Relaxed structures: Fm-3m Pt(100) on F-43m GaSb(110)

10 cells of Pt(100) on 3 of GaSb(110), with [01-3] along [001]; the film is strained by +4.1% and −1.8% in the plane and −1.6% along its normal. The learned potential PET-MAD placed the film on the substrate, for up to three pairs of terminations. DFT then relaxed up to 6 Å on each side of the interface, with the rest of the substrate held and the rest of the film rigid, and the same atoms of each slab alone.

The interface (Ga33Pt60Sb33), relaxed in r2SCAN+rVV10:
126
Lattice="0 6.1097 0 -12.9606 0 0 0 0 48" pbc="T T F"
Sb -10.806 1.736 7.282
Sb -6.486 1.736 7.282
Sb -2.165 1.736 7.282
Ga -8.648 0.458 8.062
Ga -4.328 0.458 8.062
Ga -0.007 0.458 8.062
Ga -10.796 3.026 9.62
Ga -6.476 3.026 9.62
Ga -2.155 3.026 9.62
Sb -12.958 4.568 9.748
Sb -8.637 4.568 9.748
Sb -4.317 4.568 9.748
Ga -12.958 0.015 11.89
Ga -8.637 0.015 11.89
Ga -4.317 0.015 11.89
Sb -10.797 1.552 11.855
Sb -6.477 1.552 11.855
Sb -2.157 1.552 11.855
Ga -10.8 3.055 14.036
Ga -6.48 3.055 14.036
Ga -2.16 3.055 14.036
Sb -8.64 4.582 14.036
Sb -4.32 4.582 14.036
Sb 0 4.582 14.036
Ga -8.64 0 16.196
Ga -4.32 0 16.196
Ga 0 0 16.196
Sb -10.8 1.527 16.196
Sb -6.48 1.527 16.196
Sb -2.16 1.527 16.196
Ga -10.8 3.055 18.356
Ga -6.48 3.055 18.356
Ga -2.16 3.055 18.356
Sb -8.64 4.582 18.356
Sb -4.32 4.582 18.356
Sb 0 4.582 18.356
Ga -8.64 0 20.517
Ga -4.32 0 20.517
Ga 0 0 20.517
Sb -10.8 1.527 20.517
Sb -6.48 1.527 20.517
Sb -2.16 1.527 20.517
Ga -10.8 3.055 22.677
Ga -6.48 3.055 22.677
Ga -2.16 3.055 22.677
Sb -8.64 4.582 22.677
Sb -4.32 4.582 22.677
Sb 0 4.582 22.677
Ga -8.668 0.036 24.765
Ga -4.25 0.037 24.826
Sb -10.819 1.5 24.79
Sb -6.485 1.483 24.797
Sb -2.15 1.617 24.929
Ga -0.055 6.102 24.871
Ga -6.549 3.251 26.707
Ga -10.767 3.082 26.867
Sb -0.031 4.479 27.026
Sb -4.295 4.57 26.975
Sb -8.678 4.787 26.998
Ga -2.194 2.834 27.398
Sb -1.952 0.62 29.199
Sb -10.864 1.72 29.261
Sb -6.705 2.559 29.295
Ga -5.073 5.208 29.403
Ga -8.289 5.975 29.418
Ga -12.232 5.019 29.483
Pt -8.794 2.003 30.842
Pt -6.126 0.705 30.936
Pt -12.854 0.934 30.875
Pt -10.224 5.718 30.918
Pt -4.825 3.278 30.999
Pt -7.444 4.405 31.026
Pt -11.53 3.348 31.111
Pt -1.109 4.537 31.123
Pt -3.517 5.774 31.135
Pt -2.394 2.215 31.155
Pt -9.461 3.883 32.939
Pt -8.192 0.195 32.959
Pt -10.759 1.459 32.974
Pt -6.906 2.616 32.997
Pt -5.601 5.128 33.044
Pt -12.058 5.165 33.041
Pt -1.663 0.28 33.092
Pt -4.347 1.48 33.069
Pt -0.395 2.688 33.075
Pt -3.048 3.935 33.104
Pt -8.841 2.066 34.933
Pt -7.566 4.503 34.948
Pt -10.113 5.734 34.937
Pt -6.279 0.843 34.97
Pt -12.686 0.865 34.987
Pt -2.363 2.087 34.979
Pt -11.393 3.299 34.952
Pt -4.989 3.304 34.986
Pt -1.047 4.528 34.983
Pt -3.664 5.762 34.998
Pt -8.191 0.246 36.878
Pt -1.711 0.246 36.878
Pt -10.784 1.468 36.878
Pt -4.303 1.468 36.878
Pt -6.895 2.69 36.878
Pt -0.415 2.69 36.878
Pt -9.487 3.912 36.878
Pt -3.007 3.912 36.878
Pt -12.079 5.134 36.878
Pt -5.599 5.134 36.878
Pt -12.728 0.857 38.805
Pt -6.248 0.857 38.805
Pt -8.84 2.079 38.805
Pt -2.36 2.079 38.805
Pt -11.432 3.301 38.805
Pt -4.952 3.301 38.805
Pt -7.544 4.523 38.805
Pt -1.064 4.523 38.805
Pt -10.136 5.745 38.805
Pt -3.656 5.745 38.805
Pt -8.193 0.247 40.687
Pt -1.712 0.247 40.687
Pt -10.785 1.469 40.687
Pt -4.304 1.469 40.687
Pt -6.897 2.691 40.687
Pt -0.416 2.691 40.687
Pt -9.489 3.913 40.687
Pt -3.009 3.913 40.687
Pt -12.081 5.135 40.687
Pt -5.601 5.135 40.687

The strained slab of Fm-3m Pt(100) alone (Pt60), relaxed in r2SCAN+rVV10:
60
Lattice="0 6.1097 0 -12.9606 0 0 0 0 23.04" pbc="T T F"
Pt -12.728 0.87 6.75
Pt -6.247 0.87 6.749
Pt -8.835 2.09 6.749
Pt -2.359 2.093 6.749
Pt -11.43 3.314 6.749
Pt -4.952 3.314 6.748
Pt -7.539 4.534 6.749
Pt -1.064 4.537 6.749
Pt -10.132 5.758 6.749
Pt -3.655 5.758 6.75
Pt -8.193 0.255 8.629
Pt -1.715 0.257 8.629
Pt -10.786 1.478 8.627
Pt -4.307 1.479 8.628
Pt -6.898 2.699 8.63
Pt -0.418 2.701 8.627
Pt -9.489 3.92 8.627
Pt -3.011 3.923 8.628
Pt -12.082 5.144 8.627
Pt -5.602 5.145 8.629
Pt -12.734 0.865 10.555
Pt -6.255 0.865 10.556
Pt -8.847 2.087 10.556
Pt -2.366 2.088 10.556
Pt -11.439 3.309 10.554
Pt -4.959 3.309 10.556
Pt -7.551 4.53 10.556
Pt -1.07 4.532 10.556
Pt -10.143 5.753 10.555
Pt -3.663 5.754 10.556
Pt -8.199 0.254 12.483
Pt -1.719 0.254 12.483
Pt -10.792 1.476 12.483
Pt -4.311 1.476 12.483
Pt -6.904 2.698 12.483
Pt -0.423 2.698 12.483
Pt -9.496 3.92 12.483
Pt -3.015 3.92 12.483
Pt -12.088 5.142 12.483
Pt -5.607 5.142 12.483
Pt -12.736 0.865 14.41
Pt -6.256 0.865 14.41
Pt -8.848 2.087 14.41
Pt -2.368 2.087 14.41
Pt -11.44 3.309 14.41
Pt -4.96 3.309 14.41
Pt -7.552 4.531 14.41
Pt -1.072 4.531 14.41
Pt -10.144 5.753 14.41
Pt -3.664 5.753 14.41
Pt -8.201 0.255 16.292
Pt -1.721 0.255 16.292
Pt -10.793 1.477 16.292
Pt -4.313 1.477 16.292
Pt -6.905 2.699 16.292
Pt -0.424 2.699 16.292
Pt -9.497 3.921 16.292
Pt -3.017 3.921 16.292
Pt -12.089 5.143 16.292
Pt -5.609 5.143 16.292
